Relaxed structures from a DFT study of Mo substituting for Si at the metastable form of the coincidence interface of tetragonal MoSi2(110) with O-terminated α-quartz SiO2(0001)

They can include metastable forms and reference structures, such as a clean host or a free molecule. Learned potentials proposed many of the starting structures, and made any amorphous part.

A periodic cell (Mo48O84Si128), relaxed in r2SCAN with the first 48 atoms held:
260
Lattice="13.5521 0 0 6.7438 11.755 0 -0.3492 -0.0214 22.9423" pbc="T T T"
Si 16.511 5.204 0.283
Si 14.201 8.97 0.311
Si 11.928 5.315 0.405
Si 16.348 10.415 0.366
Si 7.39 2.471 0.475
Si 7.372 5.053 0.524
Si 7.349 10.39 0.49
Si 11.913 10.464 0.505
Si 9.685 6.475 0.552
Si 2.932 2.704 0.697
Mo 14.153 3.912 0.733
Mo 16.514 7.814 0.707
Mo 9.684 11.626 0.666
Mo 9.665 3.846 0.772
Si 14.214 6.468 0.814
Mo 7.365 7.794 0.77
Mo 11.899 7.837 0.845
Mo 18.674 11.575 0.752
Mo 14.141 11.664 0.805
Si 5.2 1.276 0.875
Si 9.543 1.252 0.949
Mo 5.162 3.832 0.851
Si 5.188 6.374 0.884
Si 9.77 9.127 0.893
Si 18.676 9.068 0.992
Si 13.552 1.611 1.136
Si 11.629 4.915 20.429
Si 16.412 6.561 20.674
Si 6.897 3.696 20.789
Si 12.889 10.057 20.752
Si 10.749 0.169 20.889
Si 2.037 1.526 20.91
O 11.441 3.391 20.943
Si 7.869 8.209 20.998
O 2.691 5.187 21.535
O 13.506 8.804 21.571
O 2.252 0.127 21.681
O 7.321 2.45 21.734
O 11.479 5.898 21.707
O 16.265 7.817 21.652
O 6.627 4.956 21.784
O 17.121 10.687 21.896
O 12.354 11.065 21.929
O 11.217 1.247 22.045
O 7.086 9.258 22.014
O 1.825 2.641 22.101
O 8.364 7.029 22.054
Si 11.406 2.902 22.54
Mo 1.797 1.88 2.914
Si 8.573 3.202 2.942
Si 10.803 4.5 2.886
Si 15.307 4.527 2.928
Si 15.349 7.142 2.948
Si 13.059 8.45 2.944
Si 8.549 11.033 2.918
Si 13.067 11.017 2.932
Si 17.544 11.03 2.918
Si 8.53 0.549 3.039
Si 4.026 0.559 2.972
Mo 6.287 1.888 3.043
Mo 10.831 1.87 3.019
Si 4.045 3.226 2.994
Si 13.046 3.305 2.957
Si 6.3 4.478 2.956
Mo 4.031 5.829 3.046
Mo 8.553 5.823 2.97
Mo 13.071 5.839 2.995
Si 6.305 7.111 3.004
Si 10.819 7.128 2.972
Si 8.509 8.406 2.965
Si 17.529 8.415 3.049
Mo 6.292 9.724 3.043
Mo 10.786 9.742 3.048
Mo 15.323 9.724 3.046
Si 13.068 0.468 3.096
Si 5.188 1.246 5.218
Si 0.669 1.26 5.238
Si 9.716 1.259 5.236
Si 2.891 2.546 5.216
Si 11.94 2.558 5.246
Mo 14.201 3.847 5.225
Mo 9.692 3.859 5.245
Si 7.442 5.169 5.223
Si 11.943 5.168 5.241
Si 5.146 6.457 5.249
Si 9.661 6.452 5.21
Si 14.176 6.465 5.218
Si 9.681 9.083 5.223
Si 14.199 9.091 5.23
Si 16.427 10.379 5.241
Mo 9.65 11.709 5.237
Si 7.435 2.553 5.254
Mo 5.167 3.856 5.256
Si 2.904 5.169 5.267
Mo 7.416 7.765 5.26
Mo 11.936 7.77 5.255
Mo 16.441 7.775 5.288
Si 5.163 9.075 5.255
Si 7.414 10.367 5.257
Si 11.93 10.379 5.254
Mo 14.185 11.691 5.273
Mo 18.698 11.688 5.269
Si 4.038 0.588 7.461
Si 8.574 0.614 7.494
Si 13.053 0.597 7.505
Mo 1.771 1.906 7.482
Mo 6.312 1.891 7.5
Mo 10.816 1.917 7.495
Si 4.048 3.21 7.474
Si 8.591 3.212 7.543
Si 6.296 4.518 7.495
Si 15.338 4.506 7.541
Mo 4.035 5.825 7.518
Mo 8.565 5.814 7.515
Mo 13.074 5.8 7.52
Si 10.822 7.113 7.472
Si 15.326 7.135 7.503
Si 8.538 8.421 7.467
Si 13.093 8.443 7.524
Si 17.587 8.417 7.527
Mo 6.287 9.711 7.479
Mo 10.788 9.726 7.494
Si 8.523 11.041 7.506
Si 13.048 11.047 7.529
Si 17.577 11.054 7.519
Si 13.063 3.2 7.554
Si 10.818 4.484 7.579
Si 6.254 7.094 7.579
Mo 15.289 9.74 7.571
Mo 5.187 3.91 9.619
Si 0.623 1.263 9.699
Si 5.116 1.314 9.699
Si 2.951 2.482 9.67
Si 9.69 6.455 9.731
Si 14.218 6.479 9.71
Mo 7.436 7.743 9.718
Mo 12.007 7.802 9.707
Si 9.717 9.07 9.74
Si 7.351 10.348 9.749
Si 16.41 10.497 9.725
Mo 9.591 11.681 9.68
Mo 14.108 11.73 9.748
Mo 18.712 11.738 9.668
Si 9.795 1.305 9.773
Si 7.374 2.579 9.758
Mo 14.318 3.835 9.811
Mo 9.712 3.873 9.844
Si 7.432 5.111 9.762
Si 12.041 5.063 9.806
Si 2.99 5.249 9.825
Mo 16.441 7.843 9.759
Si 5.211 9.115 9.771
Si 11.849 10.419 9.763
Mo 5.226 6.451 10.388
Mo 14.169 9.134 10.38
Mo 12.017 2.427 10.778
Si 15.489 3.873 11.947
Si 7.449 6.734 11.929
Si 16.628 8.777 11.943
Si 8.879 11.311 11.925
Si 6.671 0.559 11.96
O 9.756 3.777 11.979
Si 12.291 7.591 12.042
O 3.32 3.11 12.444
O 5.3 1.245 12.549
O 12.469 1.934 12.598
O 5.871 6.749 12.629
O 15.424 9.638 12.698
O 7.51 11.713 12.733
O 9.499 10.119 12.831
O 8.346 5.847 12.947
O 13.513 6.917 12.872
O 17.887 8.924 12.98
O 15.159 4.826 13.22
O 11.216 8.036 13.171
O 7.53 0.235 13.309
Si 9.168 4.447 13.299
Si 4.364 2.285 13.39
Si 13.306 0.931 13.563
Si 5.3 7.845 13.722
Si 10.341 9.214 13.849
Si 14.214 5.926 13.938
Si 15.071 10.71 13.903
O 8.066 3.513 14.099
O 5.383 3.278 14.153
O 10.379 4.825 14.328
O 6.597 8.58 14.336
O 12.265 0.042 14.44
O 3.411 1.436 14.391
O 14.292 1.752 14.567
O 11.383 10.201 14.59
O 16.417 11.219 14.596
O 13.043 5.172 14.733
O 15.215 6.83 14.834
O 4.373 7.08 14.785
O 9.272 8.472 14.791
O 14.057 9.96 14.902
Si 6.744 3.44 15.039
Si 2.142 1.7 15.381
Si 11.571 5.006 15.399
Si 7.798 8.554 15.439
Si 17.748 11.609 15.434
Si 12.616 10.116 15.636
Si 16.586 6.938 15.694
O 6.575 4.825 15.858
O 6.835 2.184 16.066
O 2.323 3.144 16.058
O 10.72 1.224 16.243
O 11.693 3.697 16.341
O 11.281 6.351 16.254
O 7.6 7.245 16.324
O 7.732 9.899 16.311
O 2.165 0.511 16.471
O 3.246 5.59 16.534
O 12.398 8.798 16.515
O 18.033 10.389 16.466
O 12.594 11.483 16.476
O 16.453 8.253 16.62
Si 7.166 5.84 16.964
Si 6.444 1.061 17.168
Si 11.173 2.441 17.211
Si 2.58 4.271 17.179
Si 11.863 7.47 17.261
Si 8.359 10.998 17.31
Si 17.256 9.375 17.475
O 8.506 5.18 17.573
O 14.704 4.685 17.807
O 7.812 0.639 17.937
O 6.004 6.176 18.036
O 13.16 6.882 18.014
O 9.893 2.952 18.063
O 5.283 1.608 18.155
O 12.369 1.899 18.17
O 3.63 3.705 18.25
O 10.647 7.936 18.227
O 9.577 10.374 18.18
O 7.135 11.479 18.233
O 16.165 10.237 18.317
O 4.821 8.611 18.372
Si 9.256 4.303 18.698
Si 14.075 5.809 18.795
Si 15.237 11.386 19.004
Si 13.141 0.818 19.099
Si 4.443 2.617 19.112
Si 5.457 7.286 19.087
Si 10.245 9.227 19.121
O 10.469 5.185 19.324
O 15.29 6.59 19.498
O 8.133 3.941 19.789
O 13.111 5.038 19.822
O 11.608 9.733 19.816
O 14.039 10.718 19.841
O 9.465 0.507 19.978
O 0.674 1.574 20.03
O 3.353 1.824 20.006
O 5.518 3.399 20.015
O 4.329 6.581 19.977
O 6.762 7.717 19.951
O 18.79 11.72 19.952
O 9.146 8.804 20.235

A periodic cell (Mo48O84Si128), relaxed in r2SCAN with the first 48 atoms held:
260
Lattice="13.5521 0 0 6.7438 11.755 0 -0.3492 -0.0214 22.9423" pbc="T T T"
Si 16.511 5.204 0.283
Si 14.201 8.97 0.311
Si 11.928 5.315 0.405
Si 16.348 10.415 0.366
Si 7.39 2.471 0.475
Si 7.372 5.053 0.524
Si 7.349 10.39 0.49
Si 11.913 10.464 0.505
Si 9.685 6.475 0.552
Si 2.932 2.704 0.697
Mo 14.153 3.912 0.733
Mo 16.514 7.814 0.707
Mo 9.684 11.626 0.666
Mo 9.665 3.846 0.772
Si 14.214 6.468 0.814
Mo 7.365 7.794 0.77
Mo 11.899 7.837 0.845
Mo 18.674 11.575 0.752
Mo 14.141 11.664 0.805
Si 5.2 1.276 0.875
Si 9.543 1.252 0.949
Mo 5.162 3.832 0.851
Si 5.188 6.374 0.884
Si 9.77 9.127 0.893
Si 18.676 9.068 0.992
Si 13.552 1.611 1.136
Si 11.629 4.915 20.429
Si 16.412 6.561 20.674
Si 6.897 3.696 20.789
Si 12.889 10.057 20.752
Si 10.749 0.169 20.889
Si 2.037 1.526 20.91
O 11.441 3.391 20.943
Si 7.869 8.209 20.998
O 2.691 5.187 21.535
O 13.506 8.804 21.571
O 2.252 0.127 21.681
O 7.321 2.45 21.734
O 11.479 5.898 21.707
O 16.265 7.817 21.652
O 6.627 4.956 21.784
O 17.121 10.687 21.896
O 12.354 11.065 21.929
O 11.217 1.247 22.045
O 7.086 9.258 22.014
O 1.825 2.641 22.101
O 8.364 7.029 22.054
Si 11.406 2.902 22.54
Mo 1.791 1.879 2.917
Si 8.566 3.201 2.941
Si 10.797 4.499 2.886
Si 15.298 4.526 2.926
Si 15.342 7.143 2.947
Si 13.051 8.451 2.944
Si 8.544 11.035 2.925
Si 13.059 11.017 2.93
Si 17.538 11.03 2.916
Si 4.021 0.559 2.973
Si 8.524 0.55 3.037
Mo 6.28 1.885 3.045
Mo 10.825 1.869 3.02
Si 4.039 3.224 2.993
Si 13.039 3.303 2.955
Si 6.294 4.477 2.955
Mo 4.025 5.827 3.042
Mo 8.547 5.823 2.969
Mo 13.064 5.839 2.995
Si 6.302 7.112 3.004
Si 10.813 7.129 2.971
Si 8.505 8.407 2.962
Si 17.523 8.417 3.047
Mo 6.286 9.725 3.046
Mo 15.314 9.727 3.045
Si 13.06 0.469 3.096
Mo 10.778 9.743 3.051
Si 5.176 1.246 5.228
Si 0.656 1.258 5.239
Si 9.706 1.259 5.233
Si 2.879 2.541 5.218
Mo 14.188 3.846 5.227
Mo 9.682 3.856 5.241
Si 7.434 5.163 5.215
Si 11.93 5.167 5.239
Si 16.437 5.166 5.249
Si 9.651 6.45 5.205
Si 5.136 6.459 5.234
Si 14.162 6.467 5.217
Si 9.666 9.082 5.224
Si 14.188 9.09 5.223
Si 16.419 10.378 5.239
Mo 9.641 11.71 5.248
Si 7.421 2.548 5.261
Si 11.926 2.556 5.251
Mo 5.157 3.853 5.253
Mo 7.407 7.765 5.264
Mo 11.921 7.773 5.256
Mo 16.429 7.777 5.281
Si 5.153 9.079 5.252
Si 7.401 10.366 5.266
Si 11.914 10.383 5.26
Mo 14.174 11.692 5.273
Mo 18.688 11.688 5.274
Si 4.056 0.619 7.519
Si 8.559 0.605 7.489
Si 13.031 0.599 7.519
Mo 1.744 1.903 7.487
Mo 6.287 1.889 7.523
Mo 10.79 1.918 7.502
Si 4.03 3.213 7.467
Si 8.563 3.209 7.533
Si 6.277 4.515 7.481
Si 15.307 4.511 7.535
Mo 4.008 5.839 7.487
Mo 8.548 5.801 7.508
Mo 13.051 5.804 7.516
Si 6.279 7.109 7.529
Si 10.799 7.116 7.468
Si 15.298 7.138 7.494
Si 8.523 8.405 7.514
Si 13.077 8.443 7.52
Si 17.569 8.425 7.519
Mo 6.273 9.711 7.504
Mo 10.764 9.728 7.496
Si 8.514 11.04 7.486
Si 13.032 11.056 7.513
Si 17.567 11.058 7.52
Si 13.044 3.202 7.566
Si 10.799 4.482 7.573
Mo 15.284 9.73 7.558
Mo 5.114 3.819 9.603
Si 14.13 1.287 9.716
Si 2.901 2.524 9.656
Si 7.424 5.126 9.729
Si 9.691 6.441 9.72
Si 14.2 6.491 9.719
Mo 7.437 7.708 9.736
Mo 11.984 7.807 9.708
Mo 16.402 7.845 9.738
Si 11.852 10.391 9.715
Si 16.409 10.465 9.707
Mo 9.592 11.709 9.694
Mo 18.684 11.744 9.685
Si 9.758 1.28 9.776
Si 7.357 2.585 9.762
Mo 9.692 3.857 9.816
Mo 14.277 3.85 9.83
Si 12.02 5.09 9.799
Si 2.964 5.231 9.775
Si 5.108 6.415 9.793
Si 9.688 9.033 9.762
Si 5.184 9.113 9.796
Si 7.306 10.321 9.773
Mo 14.127 11.686 9.753
Mo 5.069 1.283 10.189
Mo 14.182 9.157 10.433
Mo 11.921 2.464 10.81
Si 8.826 11.286 11.907
Si 6.745 0.411 11.991
O 9.92 3.679 11.967
Si 15.456 3.876 11.97
Si 7.522 6.759 11.96
Si 12.266 7.615 12.049
Si 16.644 8.665 11.971
O 5.3 1.244 12.412
O 3.303 3.155 12.515
O 12.436 1.933 12.629
O 15.486 9.607 12.73
O 7.476 11.695 12.722
O 8.564 5.826 12.803
O 9.548 10.187 12.839
O 6.158 6.724 12.898
O 13.486 6.957 12.9
O 17.953 8.813 12.935
O 15.152 4.875 13.21
O 11.17 8.042 13.169
Si 9.306 4.424 13.252
O 7.498 0.172 13.399
Si 4.395 2.301 13.363
Si 13.311 0.95 13.565
Si 5.413 7.855 13.785
Si 14.248 5.993 13.948
Si 10.373 9.265 13.857
Si 15.127 10.66 13.948
O 5.503 3.231 14.061
O 8.164 3.552 14.081
O 10.511 4.811 14.281
O 3.501 1.434 14.399
O 6.586 8.783 14.411
O 12.322 0.073 14.509
O 0.818 1.774 14.497
O 11.488 10.218 14.537
O 16.472 11.23 14.586
O 13.132 5.249 14.828
O 15.302 6.913 14.768
O 9.289 8.608 14.84
O 4.467 7.127 14.867
Si 6.829 3.416 15.001
O 14.141 9.917 14.98
Si 2.191 1.671 15.356
Si 11.635 5.019 15.414
Si 7.803 8.591 15.472
Si 17.779 11.625 15.464
Si 12.666 10.104 15.645
Si 16.637 6.959 15.695
O 6.581 4.748 15.88
O 6.897 2.135 16.002
O 2.35 3.081 16.105
O 7.614 7.161 16.149
O 10.721 1.238 16.264
O 11.738 3.7 16.343
O 11.259 6.341 16.273
O 2.171 0.418 16.371
O 3.226 5.564 16.473
O 12.382 8.786 16.5
O 7.723 9.791 16.523
O 18.035 10.403 16.496
O 12.624 11.467 16.492
O 16.474 8.24 16.666
Si 7.157 5.837 16.923
Si 6.458 1.072 17.148
Si 11.175 2.467 17.218
Si 2.575 4.268 17.174
Si 11.843 7.472 17.267
Si 8.375 11.003 17.35
Si 17.257 9.389 17.503
O 8.491 5.229 17.595
O 14.696 4.7 17.786
O 7.806 0.673 17.96
O 9.88 2.994 18.034
O 5.995 6.249 17.97
O 13.137 6.891 18.031
O 5.274 1.661 18.088
O 12.348 1.937 18.206
O 10.618 7.965 18.21
O 9.612 10.451 18.243
O 7.164 11.569 18.232
O 3.621 3.751 18.276
O 16.148 10.254 18.318
O 4.819 8.655 18.425
Si 9.246 4.332 18.698
Si 14.068 5.812 18.792
Si 15.23 11.404 19.012
Si 13.134 0.856 19.119
Si 4.437 2.631 19.096
Si 5.454 7.303 19.083
Si 10.244 9.246 19.13
O 10.466 5.2 19.33
O 15.285 6.587 19.5
O 8.132 3.946 19.788
O 13.109 5.029 19.815
O 11.617 9.712 19.822
O 14.033 10.731 19.844
O 18.79 11.724 19.949
O 9.464 0.518 19.985
O 3.343 1.819 19.98
O 5.521 3.385 20.014
O 4.327 6.577 19.96
O 6.766 7.698 19.955
O 0.654 1.602 20.065
O 9.14 8.813 20.235

A periodic cell (Mo48O84Si128), relaxed in r2SCAN with the first 48 atoms held:
260
Lattice="13.5521 0 0 6.7438 11.755 0 -0.3492 -0.0214 22.9423" pbc="T T T"
Si 16.511 5.204 0.283
Si 14.201 8.97 0.311
Si 11.928 5.315 0.405
Si 16.348 10.415 0.366
Si 7.39 2.471 0.475
Si 7.372 5.053 0.524
Si 7.349 10.39 0.49
Si 11.913 10.464 0.505
Si 9.685 6.475 0.552
Si 2.932 2.704 0.697
Mo 14.153 3.912 0.733
Mo 16.514 7.814 0.707
Mo 9.684 11.626 0.666
Mo 9.665 3.846 0.772
Si 14.214 6.468 0.814
Mo 7.365 7.794 0.77
Mo 11.899 7.837 0.845
Mo 18.674 11.575 0.752
Mo 14.141 11.664 0.805
Si 5.2 1.276 0.875
Si 9.543 1.252 0.949
Mo 5.162 3.832 0.851
Si 5.188 6.374 0.884
Si 9.77 9.127 0.893
Si 18.676 9.068 0.992
Si 13.552 1.611 1.136
Si 11.629 4.915 20.429
Si 16.412 6.561 20.674
Si 6.897 3.696 20.789
Si 12.889 10.057 20.752
Si 10.749 0.169 20.889
Si 2.037 1.526 20.91
O 11.441 3.391 20.943
Si 7.869 8.209 20.998
O 2.691 5.187 21.535
O 13.506 8.804 21.571
O 2.252 0.127 21.681
O 7.321 2.45 21.734
O 11.479 5.898 21.707
O 16.265 7.817 21.652
O 6.627 4.956 21.784
O 17.121 10.687 21.896
O 12.354 11.065 21.929
O 11.217 1.247 22.045
O 7.086 9.258 22.014
O 1.825 2.641 22.101
O 8.364 7.029 22.054
Si 11.406 2.902 22.54
Mo 1.788 1.883 2.916
Si 8.562 3.204 2.941
Si 10.792 4.503 2.89
Si 15.294 4.528 2.925
Si 15.338 7.145 2.946
Si 13.048 8.453 2.945
Si 8.54 11.037 2.915
Si 13.056 11.02 2.929
Si 17.532 11.035 2.915
Si 4.017 0.562 2.972
Si 8.519 0.554 3.037
Mo 6.277 1.89 3.044
Mo 10.818 1.875 3.019
Si 4.035 3.228 2.992
Si 13.034 3.306 2.954
Si 6.29 4.481 2.955
Mo 4.021 5.83 3.041
Mo 8.542 5.827 2.965
Mo 13.059 5.841 2.992
Si 6.297 7.114 3.001
Si 10.809 7.131 2.97
Si 8.503 8.411 2.96
Si 17.517 8.42 3.043
Mo 6.284 9.725 3.042
Mo 10.776 9.745 3.048
Mo 15.31 9.73 3.043
Si 13.057 0.472 3.095
Si 0.649 1.265 5.239
Si 5.171 1.252 5.219
Si 9.696 1.264 5.235
Si 2.871 2.549 5.218
Si 11.919 2.563 5.247
Mo 9.675 3.861 5.243
Mo 14.18 3.852 5.227
Si 7.428 5.171 5.214
Si 11.922 5.173 5.24
Si 5.13 6.465 5.231
Si 9.649 6.455 5.209
Si 14.154 6.471 5.214
Si 5.138 9.09 5.241
Si 9.663 9.084 5.221
Si 14.179 9.095 5.226
Si 16.407 10.386 5.237
Mo 9.633 11.713 5.235
Si 7.419 2.559 5.259
Mo 5.148 3.861 5.255
Si 16.43 5.171 5.25
Mo 7.4 7.771 5.26
Mo 11.92 7.777 5.25
Mo 16.422 7.78 5.277
Si 7.396 10.378 5.251
Si 11.911 10.383 5.252
Mo 14.165 11.697 5.273
Mo 18.676 11.702 5.261
Si 4.009 0.588 7.454
Si 8.544 0.625 7.488
Si 13.022 0.606 7.509
Mo 1.747 1.913 7.492
Mo 6.283 1.901 7.509
Mo 10.784 1.924 7.497
Si 4.022 3.23 7.47
Si 6.276 4.524 7.495
Si 15.297 4.507 7.54
Mo 3.99 5.839 7.489
Mo 8.561 5.813 7.476
Mo 13.045 5.806 7.521
Si 6.274 7.118 7.529
Si 10.786 7.117 7.466
Si 15.287 7.149 7.487
Si 8.504 8.439 7.492
Si 13.057 8.447 7.532
Si 17.558 8.439 7.501
Mo 6.241 9.748 7.456
Mo 10.764 9.731 7.491
Si 8.495 11.042 7.492
Si 13.023 11.046 7.517
Si 17.546 11.069 7.518
Si 8.545 3.229 7.572
Si 13.035 3.21 7.555
Si 10.793 4.488 7.581
Mo 15.265 9.739 7.562
Mo 5.129 3.884 9.64
Mo 11.922 0.003 9.676
Si 5.086 1.278 9.671
Si 14.115 1.276 9.715
Si 2.9 2.457 9.674
Si 9.641 6.464 9.741
Si 14.195 6.494 9.705
Mo 7.375 7.794 9.659
Mo 11.964 7.79 9.724
Mo 16.409 7.847 9.733
Si 9.648 9.063 9.746
Si 5.166 9.156 9.737
Si 7.319 10.356 9.718
Si 16.371 10.482 9.716
Mo 9.556 11.673 9.669
Mo 14.081 11.723 9.731
Si 9.744 1.292 9.757
Si 7.364 2.588 9.843
Mo 14.279 3.833 9.826
Si 12.023 5.088 9.812
Si 2.926 5.233 9.767
Si 5.08 6.492 9.783
Si 11.815 10.401 9.752
Mo 9.702 3.856 9.898
Mo 7.354 5.219 9.942
Mo 14.135 9.145 10.416
Mo 11.919 2.494 10.832
Si 15.532 3.865 11.933
Si 8.866 11.299 11.912
Si 6.669 0.504 11.951
O 10.023 3.621 12.029
Si 16.656 8.654 11.971
Si 7.445 6.025 12.147
Si 12.302 7.596 12.07
O 3.414 3.151 12.408
O 5.303 1.193 12.537
O 12.439 1.913 12.623
O 15.52 9.607 12.727
O 7.494 11.697 12.712
O 9.53 10.145 12.833
O 13.498 6.87 12.895
O 17.986 8.746 12.913
O 6.22 6.688 12.99
O 15.223 4.83 13.203
O 8.674 5.729 13.174
O 11.23 8.052 13.196
O 7.573 0.203 13.272
Si 4.436 2.302 13.368
Si 9.426 4.27 13.385
Si 13.322 0.935 13.561
Si 5.462 7.853 13.812
Si 14.317 5.95 13.942
Si 10.383 9.259 13.86
Si 15.137 10.706 13.9
O 5.539 3.261 14.062
O 8.248 3.383 14.15
O 3.476 1.514 14.409
O 10.668 4.577 14.38
O 6.622 8.816 14.394
O 12.327 0.052 14.494
O 14.352 1.774 14.507
O 11.462 10.248 14.547
O 16.473 11.256 14.581
O 15.374 6.912 14.71
O 13.249 5.213 14.887
O 4.525 7.154 14.922
O 9.322 8.576 14.85
O 14.124 9.984 14.923
Si 6.863 3.365 15.019
Si 2.172 1.711 15.369
Si 11.764 4.954 15.491
Si 7.829 8.6 15.463
Si 17.782 11.643 15.456
Si 12.664 10.108 15.625
Si 16.666 6.978 15.696
O 6.661 4.727 15.867
O 6.851 2.09 16.02
O 2.306 3.129 16.102
O 10.757 1.278 16.235
O 7.587 7.188 16.16
O 11.312 6.305 16.264
O 2.173 0.47 16.404
O 12.42 8.748 16.431
O 11.898 3.697 16.492
O 3.23 5.592 16.494
O 7.764 9.822 16.491
O 18.026 10.431 16.505
O 12.607 11.421 16.545
O 16.459 8.266 16.649
Si 7.176 5.84 16.919
Si 6.444 1.035 17.177
Si 2.577 4.29 17.183
Si 11.863 7.47 17.242
Si 11.203 2.458 17.253
Si 8.395 11.02 17.351
Si 17.26 9.395 17.499
O 8.515 5.266 17.607
O 14.708 4.718 17.814
O 7.814 0.658 17.961
O 9.88 3.009 18.011
O 6.003 6.222 17.971
O 13.142 6.91 18.046
O 5.276 1.63 18.129
O 10.631 7.984 18.165
O 9.629 10.463 18.243
O 12.31 1.869 18.27
O 3.638 3.741 18.255
O 16.159 10.242 18.341
O 7.174 11.536 18.252
O 4.828 8.636 18.395
Si 9.249 4.339 18.695
Si 14.067 5.828 18.806
Si 15.238 11.397 19.019
Si 4.439 2.63 19.102
Si 5.459 7.29 19.073
Si 10.25 9.242 19.117
Si 13.137 0.804 19.151
O 10.467 5.202 19.335
O 15.279 6.608 19.513
O 8.127 3.941 19.777
O 13.11 5.035 19.822
O 11.622 9.7 19.821
O 14.039 10.735 19.856
O 9.476 0.527 19.976
O 3.336 1.83 19.982
O 5.515 3.391 20.021
O 4.323 6.575 19.952
O 6.761 7.696 19.957
O 18.806 11.667 19.988
O 0.649 1.584 20.078
O 9.141 8.797 20.215
